Relaxed structures from a DFT study of interstitial H near the interface of pseudomorphic Ge on Si(001)

They can include metastable forms and reference structures, such as a clean host or a free molecule. Learned potentials proposed many of the starting structures, and made any amorphous part.

A periodic cell (Ge120HSi120, charge +1), relaxed in r2SCAN:
241
Lattice="12.174 0 0 0 12.174 0 0 0 33.8162" pbc="T T T"
Ge 7.911 0.609 0.719
Ge 11.563 1.826 0.72
Ge 3.042 3.043 0.72
Ge 6.694 4.261 0.72
Ge 10.346 5.478 0.72
Ge 1.824 6.695 0.72
Ge 5.476 7.913 0.72
Ge 9.129 9.131 0.72
Ge 0.607 10.348 0.72
Ge 4.259 11.565 0.72
Ge 0 0.001 2.181
Ge 3.652 1.218 2.181
Ge 7.304 2.435 2.181
Ge 10.957 3.653 2.18
Ge 2.436 4.87 2.18
Ge 6.087 6.088 2.181
Ge 9.74 7.305 2.18
Ge 1.218 8.522 2.181
Ge 4.87 9.74 2.181
Ge 8.523 10.958 2.18
Ge 1.827 0.609 3.636
Ge 5.479 1.827 3.635
Ge 9.131 3.045 3.634
Ge 0.61 4.261 3.634
Ge 4.262 5.479 3.635
Ge 7.914 6.697 3.634
Ge 11.566 7.914 3.634
Ge 3.044 9.131 3.635
Ge 6.697 10.351 3.634
Ge 10.349 11.566 3.635
Ge 6.089 0.002 5.093
Ge 9.742 1.219 5.092
Ge 1.219 2.436 5.093
Ge 4.872 3.654 5.092
Ge 8.524 4.871 5.091
Ge 0.004 6.087 5.09
Ge 3.655 7.305 5.093
Ge 7.309 8.525 5.09
Ge 10.96 9.741 5.092
Ge 2.438 10.958 5.093
Ge 7.917 0.612 6.547
Ge 11.568 1.828 6.55
Ge 3.046 3.046 6.548
Ge 6.698 4.263 6.548
Ge 10.353 5.477 6.544
Ge 1.829 6.697 6.548
Ge 5.483 7.918 6.544
Ge 9.135 9.132 6.547
Ge 0.612 10.349 6.549
Ge 4.264 11.567 6.55
Ge 0.004 0.002 8.007
Ge 3.657 1.221 8.006
Ge 7.311 2.438 8.006
Ge 10.959 3.655 8.007
Ge 2.437 4.87 8.006
Ge 6.094 6.095 8.001
Ge 9.75 7.304 8
Ge 1.222 8.524 8.006
Ge 4.876 9.741 8.006
Ge 8.528 10.96 8.004
Ge 1.83 0.615 9.461
Ge 5.485 1.83 9.46
Ge 9.134 3.047 9.466
Ge 0.611 4.263 9.464
Ge 4.266 5.49 9.454
Ge 7.927 6.692 9.454
Ge 11.572 7.913 9.462
Ge 3.049 9.131 9.462
Ge 6.704 10.35 9.46
Ge 10.352 11.568 9.463
Ge 6.098 0.004 10.917
Ge 9.743 1.219 10.923
Ge 1.218 2.437 10.923
Ge 4.886 3.668 10.907
Ge 8.527 4.873 10.926
Ge 0.003 6.089 10.924
Ge 3.654 7.306 10.923
Ge 7.327 8.52 10.908
Ge 10.958 9.739 10.918
Ge 2.444 10.961 10.915
Ge 7.919 0.611 12.383
Ge 11.565 1.831 12.384
Ge 3.054 3.077 12.353
Ge 6.7 4.265 12.383
Ge 10.354 5.48 12.384
Ge 1.828 6.695 12.385
Ge 5.506 7.896 12.354
Ge 9.14 9.13 12.383
Ge 0.616 10.352 12.366
Ge 4.27 11.57 12.37
Ge 3.692 1.258 13.797
Ge 7.316 2.44 13.84
Ge 10.958 3.654 13.846
Ge 2.437 4.872 13.848
Ge 6.091 6.088 13.845
Ge 9.742 7.305 13.845
Ge 1.205 8.53 13.832
Ge 4.924 9.734 13.797
Ge 8.536 10.959 13.84
Ge 12.171 12.165 13.831
Ge 1.833 0.698 15.228
Ge 3.1 9.065 15.228
Ge 5.49 1.843 15.299
Ge 9.133 3.052 15.304
Ge 0.608 4.259 15.304
Ge 4.261 5.48 15.303
Ge 7.916 6.693 15.304
Ge 11.571 7.901 15.309
Ge 6.713 10.345 15.3
Ge 10.352 11.579 15.309
Ge 2.805 11.081 16.49
Ge 6.126 0.015 16.754
Ge 9.739 1.227 16.769
Ge 1.22 2.444 16.786
Ge 4.872 3.658 16.771
Ge 8.516 4.869 16.773
Ge 12.161 6.075 16.775
Ge 3.644 7.295 16.784
Ge 7.277 8.508 16.767
Ge 10.873 9.711 16.755
H 1.468 10.63 17.387
Si 7.927 0.617 18.186
Si 11.557 1.83 18.174
Si 3.048 3.053 18.177
Si 6.693 4.261 18.18
Si 10.336 5.473 18.181
Si 1.808 6.685 18.173
Si 5.466 7.902 18.182
Si 9.078 9.112 18.193
Si 4.332 11.591 18.217
Si 0.331 10.256 18.382
Si 3.641 1.234 19.543
Si 7.297 2.437 19.539
Si 10.95 3.652 19.541
Si 2.429 4.87 19.541
Si 6.079 6.08 19.541
Si 9.723 7.293 19.543
Si 4.864 9.721 19.543
Si 8.503 10.954 19.542
Si 12.131 0.042 19.593
Si 1.206 8.463 19.594
Si 1.826 0.605 20.914
Si 5.473 1.826 20.906
Si 9.121 3.042 20.903
Si 0.601 4.258 20.901
Si 4.253 5.477 20.903
Si 7.9 6.69 20.907
Si 11.531 7.889 20.933
Si 3.038 9.134 20.915
Si 6.682 10.347 20.91
Si 10.308 11.565 20.933
Si 6.074 0 22.268
Si 9.716 1.225 22.281
Si 1.209 2.436 22.266
Si 4.86 3.652 22.265
Si 8.511 4.865 22.266
Si 12.161 6.068 22.281
Si 3.646 7.3 22.267
Si 7.295 8.518 22.266
Si 10.943 9.735 22.277
Si 2.425 10.954 22.275
Si 7.895 0.608 23.635
Si 11.556 1.824 23.626
Si 3.036 3.042 23.626
Si 6.686 4.258 23.626
Si 10.332 5.468 23.634
Si 1.818 6.693 23.627
Si 5.47 7.911 23.627
Si 9.116 9.126 23.632
Si 0.597 10.345 23.631
Si 4.253 11.565 23.631
Si 12.165 -0.001 24.988
Si 3.643 1.217 24.988
Si 7.291 2.435 24.991
Si 10.947 3.646 24.991
Si 2.428 4.868 24.986
Si 6.079 6.084 24.985
Si 9.73 7.3 24.989
Si 1.209 8.518 24.987
Si 4.862 9.737 24.987
Si 8.511 10.955 24.989
Si 1.817 0.607 26.346
Si 5.467 1.825 26.349
Si 9.121 3.039 26.348
Si 0.601 4.259 26.345
Si 4.254 5.476 26.345
Si 7.904 6.692 26.346
Si 11.557 7.91 26.345
Si 3.036 9.128 26.345
Si 6.686 10.345 26.348
Si 10.339 11.563 26.346
Si 9.732 1.214 27.706
Si 1.211 2.434 27.705
Si 4.862 3.652 27.706
Si 8.515 4.867 27.705
Si 12.168 6.085 27.704
Si 3.646 7.303 27.704
Si 7.297 8.519 27.705
Si 10.95 9.737 27.704
Si 2.428 10.955 27.704
Si 6.079 12.172 27.706
Si 7.906 0.606 29.064
Si 11.559 1.825 29.063
Si 3.037 3.043 29.064
Si 6.69 4.259 29.064
Si 10.342 5.477 29.063
Si 1.82 6.694 29.063
Si 5.472 7.911 29.063
Si 9.124 9.129 29.063
Si 0.602 10.346 29.062
Si 4.254 11.564 29.064
Si 12.17 -0.001 30.421
Si 3.647 1.216 30.422
Si 7.3 2.433 30.422
Si 10.952 3.651 30.422
Si 2.43 4.869 30.422
Si 6.082 6.086 30.422
Si 9.735 7.303 30.422
Si 1.213 8.521 30.421
Si 4.865 9.738 30.422
Si 8.517 10.955 30.422
Si 1.822 0.608 31.781
Si 5.474 1.825 31.781
Si 9.127 3.043 31.781
Si 0.604 4.26 31.781
Si 4.257 5.477 31.781
Si 7.909 6.695 31.781
Si 11.562 7.912 31.781
Si 3.039 9.13 31.781
Si 6.691 10.347 31.781
Si 10.344 11.564 31.781
Si 6.085 -0.001 33.135
Si 9.737 1.217 33.135
Si 1.215 2.435 33.135
Si 4.867 3.652 33.135
Si 8.519 4.869 33.135
Si 12.172 6.087 33.135
Si 3.65 7.304 33.135
Si 7.302 8.521 33.135
Si 10.954 9.739 33.135
Si 2.432 10.956 33.135

A periodic cell (Ge120HSi120, net moment 1 μB), relaxed in r2SCAN:
241
Lattice="12.174 0 0 0 12.174 0 0 0 33.8162" pbc="T T T"
Ge 7.911 0.61 0.719
Ge 11.563 1.826 0.72
Ge 3.041 3.043 0.719
Ge 6.693 4.261 0.72
Ge 10.345 5.479 0.72
Ge 1.823 6.696 0.72
Ge 5.475 7.913 0.72
Ge 9.128 9.131 0.72
Ge 0.606 10.348 0.719
Ge 4.258 11.565 0.72
Ge 0.001 0.001 2.181
Ge 3.652 1.218 2.182
Ge 7.305 2.436 2.181
Ge 10.958 3.653 2.181
Ge 2.437 4.87 2.18
Ge 6.088 6.088 2.181
Ge 9.74 7.306 2.181
Ge 1.218 8.523 2.181
Ge 4.871 9.74 2.182
Ge 8.524 10.959 2.18
Ge 1.828 0.609 3.637
Ge 5.48 1.827 3.636
Ge 9.133 3.045 3.635
Ge 0.613 4.26 3.634
Ge 4.263 5.48 3.636
Ge 7.915 6.697 3.635
Ge 11.567 7.914 3.636
Ge 3.045 9.132 3.636
Ge 6.699 10.352 3.634
Ge 10.351 11.566 3.635
Ge 6.092 0.003 5.094
Ge 9.745 1.22 5.093
Ge 1.222 2.436 5.095
Ge 4.875 3.655 5.094
Ge 8.527 4.872 5.092
Ge 0.009 6.088 5.09
Ge 3.658 7.307 5.094
Ge 7.313 8.527 5.09
Ge 10.963 9.742 5.094
Ge 2.441 10.958 5.095
Ge 7.921 0.612 6.548
Ge 3.049 3.046 6.55
Ge 6.702 4.264 6.55
Ge 10.359 5.477 6.543
Ge 5.488 7.921 6.544
Ge 9.138 9.133 6.55
Ge 11.571 1.827 6.552
Ge 1.832 6.698 6.55
Ge 0.616 10.35 6.551
Ge 4.267 11.568 6.552
Ge 0.009 0.002 8.01
Ge 3.661 1.222 8.009
Ge 7.315 2.438 8.008
Ge 10.963 3.655 8.009
Ge 2.443 4.872 8.008
Ge 6.102 6.098 8
Ge 9.759 7.304 7.999
Ge 1.228 8.525 8.01
Ge 4.881 9.742 8.009
Ge 8.532 10.961 8.007
Ge 1.835 0.615 9.466
Ge 5.49 1.83 9.464
Ge 9.139 3.046 9.469
Ge 0.615 4.264 9.466
Ge 4.275 5.494 9.452
Ge 7.938 6.691 9.452
Ge 11.577 7.915 9.466
Ge 3.055 9.133 9.466
Ge 6.709 10.351 9.464
Ge 10.357 11.568 9.467
Ge 6.102 0.004 10.923
Ge 9.75 1.22 10.928
Ge 1.226 2.44 10.925
Ge 4.894 3.674 10.902
Ge 8.534 4.874 10.929
Ge 0.011 6.09 10.927
Ge 3.664 7.307 10.924
Ge 7.341 8.518 10.904
Ge 10.966 9.741 10.925
Ge 2.451 10.963 10.92
Ge 3.066 3.08 12.35
Ge 5.521 7.897 12.348
Ge 7.925 0.61 12.388
Ge 11.574 1.831 12.387
Ge 6.707 4.265 12.384
Ge 10.36 5.482 12.389
Ge 1.836 6.697 12.386
Ge 9.146 9.131 12.388
Ge 0.624 10.353 12.373
Ge 4.275 11.571 12.378
Ge 3.695 1.266 13.799
Ge 7.321 2.44 13.845
Ge 10.965 3.654 13.849
Ge 2.441 4.872 13.849
Ge 6.096 6.089 13.846
Ge 1.217 8.529 13.837
Ge 4.933 9.726 13.795
Ge 8.541 10.959 13.848
Ge 0.009 12.168 13.837
Ge 9.75 7.306 13.851
Ge 1.851 0.695 15.226
Ge 3.114 9.072 15.223
Ge 5.495 1.839 15.302
Ge 9.14 3.049 15.308
Ge 0.615 4.26 15.308
Ge 4.265 5.482 15.305
Ge 7.919 6.696 15.307
Ge 11.578 7.91 15.311
Ge 6.713 10.347 15.304
Ge 10.364 11.574 15.31
Ge 2.796 11.073 16.479
Ge 6.136 0.018 16.761
Ge 9.757 1.225 16.772
Ge 1.226 2.437 16.783
Ge 4.875 3.657 16.77
Ge 8.519 4.869 16.774
Ge 12.164 6.079 16.776
Ge 3.639 7.299 16.781
Ge 7.278 8.51 16.772
Ge 10.885 9.714 16.767
H 1.499 10.643 17.461
Si 7.942 0.618 18.186
Si 11.569 1.828 18.182
Si 3.05 3.051 18.178
Si 6.695 4.261 18.181
Si 10.339 5.474 18.185
Si 1.808 6.692 18.18
Si 5.46 7.904 18.179
Si 9.088 9.115 18.19
Si 4.333 11.59 18.189
Si 0.297 10.248 18.43
Si 3.639 1.221 19.534
Si 7.299 2.434 19.538
Si 10.948 3.649 19.541
Si 2.425 4.869 19.539
Si 6.075 6.082 19.54
Si 9.725 7.295 19.543
Si 4.855 9.729 19.534
Si 8.509 10.954 19.542
Si 12.115 0.035 19.606
Si 1.188 8.46 19.604
Si 1.819 0.606 20.907
Si 5.468 1.823 20.898
Si 9.119 3.041 20.905
Si 0.599 4.256 20.903
Si 4.249 5.477 20.902
Si 7.899 6.69 20.903
Si 11.53 7.88 20.939
Si 3.033 9.131 20.906
Si 6.677 10.348 20.901
Si 10.302 11.571 20.942
Si 9.703 1.225 22.292
Si 1.204 2.432 22.266
Si 4.855 3.648 22.261
Si 8.508 4.864 22.267
Si 12.151 6.061 22.29
Si 3.64 7.301 22.264
Si 7.291 8.52 22.261
Si 10.939 9.733 22.275
Si 2.419 10.953 22.268
Si 6.069 12.172 22.264
Si 7.882 0.611 23.641
Si 11.549 1.823 23.628
Si 3.03 3.041 23.624
Si 6.681 4.256 23.624
Si 10.326 5.462 23.642
Si 1.813 6.691 23.627
Si 5.465 7.911 23.623
Si 9.113 9.127 23.63
Si 0.593 10.343 23.629
Si 4.246 11.563 23.625
Si 3.638 1.216 24.985
Si 7.281 2.436 24.995
Si 10.939 3.64 24.995
Si 2.424 4.867 24.985
Si 6.074 6.084 24.983
Si 9.725 7.3 24.987
Si 1.205 8.518 24.985
Si 4.857 9.737 24.984
Si 8.505 10.954 24.988
Si 12.16 12.171 24.985
Si 1.812 0.607 26.343
Si 0.597 4.258 26.344
Si 4.25 5.476 26.345
Si 7.899 6.691 26.345
Si 11.553 7.91 26.343
Si 3.032 9.128 26.343
Si 6.681 10.345 26.346
Si 10.334 11.562 26.343
Si 5.458 1.826 26.351
Si 9.114 3.035 26.35
Si 9.726 1.211 27.708
Si 1.206 2.433 27.704
Si 4.855 3.652 27.708
Si 8.51 4.866 27.705
Si 12.164 6.085 27.703
Si 3.642 7.303 27.703
Si 7.293 8.518 27.704
Si 10.946 9.737 27.703
Si 2.424 10.955 27.702
Si 6.074 12.172 27.705
Si 7.902 0.604 29.064
Si 11.555 1.824 29.063
Si 3.031 3.043 29.065
Si 6.685 4.259 29.064
Si 10.338 5.476 29.062
Si 1.816 6.695 29.061
Si 5.468 7.911 29.063
Si 9.12 9.128 29.062
Si 0.599 10.346 29.061
Si 4.25 11.563 29.063
Si 12.167 -0.001 30.421
Si 3.644 1.217 30.422
Si 7.297 2.433 30.422
Si 10.949 3.651 30.421
Si 2.426 4.87 30.422
Si 6.079 6.086 30.422
Si 9.732 7.303 30.421
Si 1.21 8.521 30.42
Si 4.862 9.738 30.422
Si 8.513 10.953 30.422
Si 1.819 0.608 31.781
Si 5.472 1.825 31.781
Si 9.124 3.043 31.78
Si 0.601 4.261 31.781
Si 4.254 5.478 31.782
Si 7.907 6.695 31.781
Si 11.559 7.912 31.78
Si 3.037 9.13 31.781
Si 6.689 10.346 31.782
Si 10.341 11.564 31.78
Si 6.083 -0.001 33.135
Si 9.736 1.218 33.134
Si 1.214 2.435 33.134
Si 4.866 3.652 33.134
Si 8.518 4.869 33.135
Si 12.17 6.088 33.135
Si 3.648 7.304 33.135
Si 7.3 8.521 33.135
Si 10.953 9.739 33.134
Si 2.431 10.957 33.135

A periodic cell (Ge120HSi120, net moment 1 μB), relaxed in r2SCAN:
241
Lattice="12.174 0 0 0 12.174 0 0 0 33.8162" pbc="T T T"
Ge 7.912 0.609 0.713
Ge 11.564 1.826 0.713
Ge 3.043 3.043 0.713
Ge 6.694 4.261 0.712
Ge 10.346 5.478 0.713
Ge 1.823 6.696 0.712
Ge 5.475 7.913 0.712
Ge 9.127 9.13 0.712
Ge 0.606 10.348 0.713
Ge 4.259 11.565 0.713
Ge 0 0.001 2.175
Ge 3.652 1.218 2.175
Ge 7.305 2.435 2.174
Ge 10.956 3.653 2.174
Ge 2.434 4.87 2.173
Ge 6.085 6.087 2.173
Ge 9.737 7.305 2.174
Ge 1.215 8.522 2.175
Ge 4.867 9.739 2.175
Ge 8.521 10.957 2.174
Ge 1.826 0.609 3.632
Ge 5.479 1.826 3.632
Ge 9.131 3.044 3.632
Ge 0.609 4.26 3.631
Ge 4.26 5.479 3.632
Ge 7.911 6.696 3.631
Ge 11.563 7.913 3.632
Ge 3.041 9.131 3.632
Ge 6.694 10.349 3.63
Ge 10.348 11.565 3.631
Ge 6.088 0.001 5.09
Ge 9.741 1.218 5.089
Ge 1.219 2.436 5.09
Ge 4.87 3.653 5.089
Ge 8.522 4.87 5.088
Ge 0.001 6.087 5.087
Ge 3.651 7.305 5.089
Ge 7.303 8.523 5.087
Ge 10.957 9.74 5.09
Ge 2.435 10.957 5.091
Ge 7.915 0.61 6.549
Ge 6.697 4.263 6.55
Ge 10.351 5.477 6.549
Ge 5.479 7.916 6.549
Ge 9.13 9.13 6.548
Ge 11.567 1.825 6.55
Ge 3.045 3.044 6.551
Ge 1.826 6.696 6.551
Ge 0.609 10.349 6.552
Ge 4.262 11.567 6.551
Ge 0.002 0.001 8.01
Ge 3.656 1.22 8.01
Ge 7.308 2.437 8.006
Ge 10.958 3.651 8.007
Ge 2.436 4.87 8.008
Ge 6.09 6.091 8.005
Ge 9.744 7.304 8.004
Ge 1.218 8.522 8.009
Ge 4.87 9.74 8.009
Ge 8.524 10.957 8.006
Ge 1.829 0.61 9.473
Ge 5.482 1.829 9.471
Ge 9.13 3.048 9.471
Ge 0.611 4.257 9.47
Ge 4.265 5.485 9.468
Ge 7.922 6.694 9.468
Ge 11.567 7.914 9.473
Ge 3.045 9.131 9.475
Ge 6.699 10.35 9.472
Ge 10.348 11.565 9.471
Ge 6.095 0.003 10.93
Ge 9.736 1.22 10.923
Ge 1.221 2.435 10.931
Ge 4.878 3.661 10.922
Ge 8.53 4.875 10.932
Ge 0.001 6.083 10.924
Ge 3.654 7.305 10.931
Ge 7.315 8.521 10.922
Ge 10.96 9.74 10.929
Ge 2.435 10.957 10.931
Ge 7.92 0.606 12.4
Ge 11.558 1.829 12.385
Ge 3.053 3.053 12.384
Ge 6.7 4.265 12.393
Ge 10.355 5.487 12.401
Ge 1.825 6.689 12.391
Ge 5.494 7.911 12.387
Ge 9.137 9.132 12.401
Ge 0.61 10.349 12.4
Ge 4.266 11.567 12.393
Ge 12.149 0.004 13.843
Ge 3.663 1.23 13.837
Ge 7.305 2.438 13.848
Ge 10.959 3.653 13.849
Ge 1.202 8.506 13.844
Ge 4.891 9.737 13.838
Ge 2.438 4.869 13.854
Ge 6.093 6.09 13.854
Ge 9.755 7.315 13.864
Ge 8.538 10.956 13.861
Ge 1.818 0.626 15.271
Ge 5.484 1.823 15.314
Ge 9.13 3.044 15.309
Ge 0.609 4.256 15.313
Ge 4.263 5.485 15.317
Ge 7.923 6.701 15.318
Ge 3.051 9.114 15.273
Ge 6.707 10.354 15.32
Ge 11.562 7.962 15.353
Ge 10.371 11.526 15.352
Ge 2.471 10.97 16.676
Ge 6.089 0.002 16.785
Ge 9.741 1.215 16.761
Ge 1.219 2.427 16.775
Ge 4.87 3.651 16.772
Ge 8.525 4.869 16.776
Ge 12.171 6.09 16.76
Ge 3.655 7.314 16.776
Ge 7.335 8.533 16.779
Ge 11.115 9.794 16.881
Si 7.922 0.613 18.175
Si 11.546 1.845 18.173
Si 3.048 3.034 18.179
Si 6.695 4.259 18.179
Si 10.348 5.491 18.181
Si 1.823 6.671 18.174
Si 5.494 7.917 18.178
Si 9.184 9.155 18.168
Si 4.244 11.555 18.16
Si 0.93 10.456 18.424
H 2.203 10.879 19.31
Si 3.635 1.202 19.526
Si 7.298 2.431 19.533
Si 10.949 3.665 19.534
Si 2.434 4.855 19.533
Si 6.08 6.084 19.533
Si 9.724 7.314 19.531
Si 4.847 9.731 19.526
Si 8.508 10.952 19.529
Si 12.117 0.062 19.577
Si 1.209 8.44 19.576
Si 1.804 0.624 20.903
Si 5.464 1.819 20.886
Si 9.123 3.045 20.895
Si 0.604 4.26 20.9
Si 4.256 5.475 20.898
Si 7.904 6.695 20.893
Si 11.541 7.89 20.91
Si 3.035 9.103 20.902
Si 6.678 10.341 20.883
Si 10.31 11.573 20.908
Si 2.42 10.951 22.239
Si 6.076 12.169 22.248
Si 9.722 1.224 22.268
Si 1.22 2.444 22.271
Si 4.864 3.646 22.252
Si 8.517 4.871 22.255
Si 12.166 6.078 22.268
Si 3.661 7.297 22.27
Si 7.296 8.522 22.252
Si 10.951 9.74 22.252
Si 7.896 0.61 23.619
Si 11.559 1.829 23.617
Si 3.042 3.053 23.625
Si 6.689 4.259 23.613
Si 10.341 5.47 23.623
Si 1.825 6.692 23.619
Si 5.482 7.905 23.625
Si 9.125 9.13 23.61
Si 0.605 10.348 23.613
Si 4.245 11.561 23.605
Si 12.167 -0.001 24.972
Si 3.646 1.215 24.97
Si 7.293 2.435 24.978
Si 10.947 3.647 24.983
Si 2.432 4.873 24.985
Si 6.089 6.082 24.981
Si 9.734 7.304 24.974
Si 1.212 8.521 24.972
Si 4.863 9.739 24.97
Si 8.514 10.955 24.972
Si 1.82 0.608 26.331
Si 5.468 1.825 26.335
Si 9.121 3.04 26.339
Si 0.603 4.259 26.337
Si 4.259 5.481 26.34
Si 7.913 6.692 26.338
Si 11.561 7.912 26.332
Si 3.039 9.13 26.331
Si 6.689 10.347 26.331
Si 10.341 11.564 26.331
Si 6.082 -0.001 27.693
Si 9.733 1.214 27.695
Si 1.213 2.432 27.694
Si 4.864 3.651 27.696
Si 8.519 4.867 27.698
Si 12.169 6.087 27.694
Si 3.649 7.308 27.695
Si 7.3 8.521 27.692
Si 10.952 9.738 27.691
Si 2.43 10.956 27.691
Si 7.908 0.606 29.053
Si 11.561 1.824 29.052
Si 3.038 3.043 29.054
Si 6.691 4.26 29.054
Si 10.345 5.477 29.055
Si 1.822 6.696 29.052
Si 5.475 7.915 29.054
Si 9.126 9.13 29.051
Si 0.604 10.347 29.05
Si 4.256 11.565 29.051
Si 3.649 1.216 30.412
Si 7.301 2.434 30.413
Si 10.954 3.651 30.412
Si 2.431 4.87 30.412
Si 6.083 6.087 30.412
Si 9.735 7.304 30.411
Si 1.213 8.522 30.411
Si 4.866 9.74 30.413
Si 8.518 10.955 30.412
Si 12.171 12.173 30.411
Si 1.823 0.608 31.771
Si 5.476 1.825 31.772
Si 9.128 3.043 31.772
Si 0.606 4.26 31.773
Si 4.257 5.478 31.772
Si 7.91 6.695 31.772
Si 11.562 7.913 31.771
Si 3.04 9.131 31.771
Si 6.692 10.348 31.773
Si 10.345 11.564 31.772
Si 6.085 0 33.127
Si 9.738 1.217 33.126
Si 1.216 2.434 33.126
Si 4.868 3.652 33.126
Si 8.519 4.869 33.126
Si 12.171 6.087 33.126
Si 3.648 7.305 33.126
Si 7.301 8.521 33.127
Si 10.954 9.739 33.127
Si 2.432 10.956 33.127
